Relaxed structures from a DFT study of CH3C(C)CH adsorbed on Si-terminated Mo3Si(110)

They can include metastable forms and reference structures, such as a clean host or a free molecule. Learned potentials proposed many of the starting structures, and made any amorphous part.

A slab (C4H4Mo48Si24), relaxed in rev-vdW-DF2 with the first 32 atoms held:
80
Lattice="11.9807 0 0 -3.9936 11.2955 0 0 0 22.5" pbc="T T F"
Si 5.99 0 6
Si 9.984 1.412 6
Si 1.997 2.824 6
Si 5.99 4.236 6
Si -1.997 5.648 6
Si 1.997 7.06 6
Si 5.99 8.472 6
Si -1.997 9.884 6
Mo 0.499 0.706 6.865
Mo 3.494 0.706 6.865
Mo -0.499 3.53 6.865
Mo 8.486 3.53 6.865
Mo 4.493 6.354 6.865
Mo 7.488 6.354 6.865
Mo 0.499 9.178 6.865
Mo 3.494 9.178 6.865
Mo 7.987 0.706 7.729
Mo 5.99 2.118 7.729
Mo 3.994 3.53 7.729
Mo 1.997 4.942 7.729
Mo 0 6.354 7.729
Mo -1.997 7.766 7.729
Mo 7.987 9.178 7.729
Mo 5.99 10.589 7.729
Mo 1.498 2.118 8.594
Mo 10.483 2.118 8.594
Mo 6.489 4.942 8.594
Mo 9.485 4.942 8.594
Mo 2.496 7.766 8.594
Mo 5.491 7.766 8.594
Mo -1.498 10.589 8.594
Mo 1.498 10.589 8.594
Si 0.005 0.007 9.426
Si 3.989 1.41 9.434
Si 7.991 2.839 9.441
Si -0.012 4.222 9.441
Si 7.985 7.05 9.421
Si 0.013 8.484 9.444
Si 3.979 9.87 9.438
Si 3.994 5.646 9.454
Mo 9.421 0.619 10.317
Mo 6.535 0.796 10.314
Mo 2.534 3.59 10.331
Mo 1.466 6.265 10.32
Mo -1.439 6.44 10.316
Mo -2.557 9.089 10.316
Mo 6.549 9.27 10.321
Mo 5.433 3.473 10.358
Mo 1.978 0.688 11.137
Mo 5.998 6.388 11.108
Mo -0.029 2.087 11.158
Mo 9.973 3.525 11.159
Mo 7.999 4.967 11.153
Mo 3.997 7.787 11.166
Mo 1.995 9.182 11.175
Mo -0.005 10.583 11.168
Mo 4.361 2.054 12.121
Mo 7.54 2.174 12.098
Mo 0.428 4.869 12.064
Mo 8.442 7.704 12.11
Mo -0.445 7.818 12.109
Mo 4.435 10.523 12.11
Mo 7.529 10.653 12.104
Mo 3.58 5.04 12.197
Si 6.013 0.093 12.694
Si 9.918 1.336 12.694
Si 1.883 2.824 12.747
Si 6.101 4.203 12.747
Si -1.951 5.713 12.69
Si 1.964 6.971 12.712
Si 6.032 8.532 12.688
Si -2.043 9.812 12.685
C 3.483 3.195 13.623
C 5.044 4.947 14.084
C 3.851 4.293 14.461
H 5.353 5.861 14.603
H 1.95 4.58 15.444
C 3.022 4.722 15.642
H 3.205 5.773 15.905
H 3.287 4.098 16.511

A slab (C4H4Mo48Si24), relaxed in rev-vdW-DF2 with the first 32 atoms held:
80
Lattice="11.9807 0 0 -3.9936 11.2955 0 0 0 22.5" pbc="T T F"
Si 5.99 0 6
Si 9.984 1.412 6
Si 1.997 2.824 6
Si 5.99 4.236 6
Si -1.997 5.648 6
Si 1.997 7.06 6
Si 5.99 8.472 6
Si -1.997 9.884 6
Mo 0.499 0.706 6.865
Mo 3.494 0.706 6.865
Mo -0.499 3.53 6.865
Mo 8.486 3.53 6.865
Mo 4.493 6.354 6.865
Mo 7.488 6.354 6.865
Mo 0.499 9.178 6.865
Mo 3.494 9.178 6.865
Mo 7.987 0.706 7.729
Mo 5.99 2.118 7.729
Mo 3.994 3.53 7.729
Mo 1.997 4.942 7.729
Mo 0 6.354 7.729
Mo -1.997 7.766 7.729
Mo 7.987 9.178 7.729
Mo 5.99 10.589 7.729
Mo 1.498 2.118 8.594
Mo 10.483 2.118 8.594
Mo 6.489 4.942 8.594
Mo 9.485 4.942 8.594
Mo 2.496 7.766 8.594
Mo 5.491 7.766 8.594
Mo -1.498 10.589 8.594
Mo 1.498 10.589 8.594
Si 3.98 1.4 9.436
Si 8.001 2.836 9.438
Si -0.011 4.224 9.434
Si 3.995 5.655 9.431
Si 7.974 7.048 9.434
Si 0.012 8.481 9.439
Si 3.992 9.869 9.43
Si -3.99 11.288 9.446
Mo 9.458 0.628 10.334
Mo 6.557 0.78 10.306
Mo 5.423 3.447 10.314
Mo 2.548 3.61 10.321
Mo 1.44 6.266 10.322
Mo -1.439 6.433 10.323
Mo -2.548 9.096 10.306
Mo 6.544 9.246 10.356
Mo 5.976 6.339 11.15
Mo 0.005 10.605 11.145
Mo 1.97 0.698 11.172
Mo -0.007 2.127 11.16
Mo 9.983 3.55 11.17
Mo 7.982 4.944 11.157
Mo 3.962 7.758 11.153
Mo 1.986 9.187 11.169
Mo 4.443 2.056 12.105
Mo 7.504 2.225 12.062
Mo 0.449 4.883 12.115
Mo 3.527 5.005 12.107
Mo 8.457 7.686 12.058
Mo -0.448 7.849 12.11
Mo 4.463 10.51 12.107
Mo 7.537 10.591 12.249
Si 6.04 0.077 12.695
Si 2.029 2.882 12.691
Si 5.922 4.185 12.69
Si -1.951 5.731 12.698
Si 1.93 6.992 12.697
Si 5.911 8.391 12.72
Si -1.983 9.833 12.682
Si 9.914 1.491 12.758
C 5.865 11.177 13.635
C 7.027 9.097 14.048
C 6.793 10.457 14.441
H 7.752 8.516 14.635
H -0.241 0.86 15.366
C 7.549 11.094 15.577
H -3.479 10.582 15.768
H 6.941 11.047 16.496

A slab (C4H4Mo48Si24), relaxed in rev-vdW-DF2 with the first 32 atoms held:
80
Lattice="11.9807 0 0 -3.9936 11.2955 0 0 0 22.5" pbc="T T F"
Si 5.99 0 6
Si 9.984 1.412 6
Si 1.997 2.824 6
Si 5.99 4.236 6
Si -1.997 5.648 6
Si 1.997 7.06 6
Si 5.99 8.472 6
Si -1.997 9.884 6
Mo 0.499 0.706 6.865
Mo 3.494 0.706 6.865
Mo -0.499 3.53 6.865
Mo 8.486 3.53 6.865
Mo 4.493 6.354 6.865
Mo 7.488 6.354 6.865
Mo 0.499 9.178 6.865
Mo 3.494 9.178 6.865
Mo 7.987 0.706 7.729
Mo 5.99 2.118 7.729
Mo 3.994 3.53 7.729
Mo 1.997 4.942 7.729
Mo 0 6.354 7.729
Mo -1.997 7.766 7.729
Mo 7.987 9.178 7.729
Mo 5.99 10.589 7.729
Mo 1.498 2.118 8.594
Mo 10.483 2.118 8.594
Mo 6.489 4.942 8.594
Mo 9.485 4.942 8.594
Mo 2.496 7.766 8.594
Mo 5.491 7.766 8.594
Mo -1.498 10.589 8.594
Mo 1.498 10.589 8.594
Si -0.002 0.011 9.422
Si 7.997 2.837 9.438
Si -0.006 4.222 9.443
Si 4 5.652 9.435
Si 7.985 7.057 9.432
Si 0.011 8.487 9.429
Si 3.985 9.874 9.436
Si 3.985 1.397 9.471
Mo 9.428 0.622 10.317
Mo 6.537 0.801 10.319
Mo 5.45 3.442 10.306
Mo 2.562 3.59 10.35
Mo 1.436 6.273 10.307
Mo -1.443 6.432 10.308
Mo 6.544 9.265 10.317
Mo -2.547 9.106 10.364
Mo 1.944 0.721 11.12
Mo -0.035 2.113 11.158
Mo 9.974 3.54 11.165
Mo 7.988 4.952 11.157
Mo 6.008 6.366 11.152
Mo 4.005 7.771 11.155
Mo 2.006 9.165 11.164
Mo 0.017 10.555 11.159
Mo 3.58 5.061 12.026
Mo 7.539 2.212 12.101
Mo 0.454 4.894 12.109
Mo 8.428 7.675 12.106
Mo -0.448 7.801 12.076
Mo 4.466 10.516 12.112
Mo 7.511 10.636 12.102
Mo 4.356 1.905 12.187
Si 6.124 0.066 12.681
Si 9.927 1.345 12.694
Si 5.906 4.141 12.688
Si -1.947 5.714 12.694
Si 1.956 6.987 12.69
Si 6.043 8.533 12.698
Si 1.923 2.93 12.771
Si -2.015 9.839 12.758
C 2.992 0.179 12.903
C 3.362 0.89 14.114
C 2.993 2.244 14.141
H 3.311 2.876 14.978
H 0.532 10.575 14.985
C 3.988 0.189 15.29
H 4.675 0.852 15.834
H -0.806 11.18 15.986
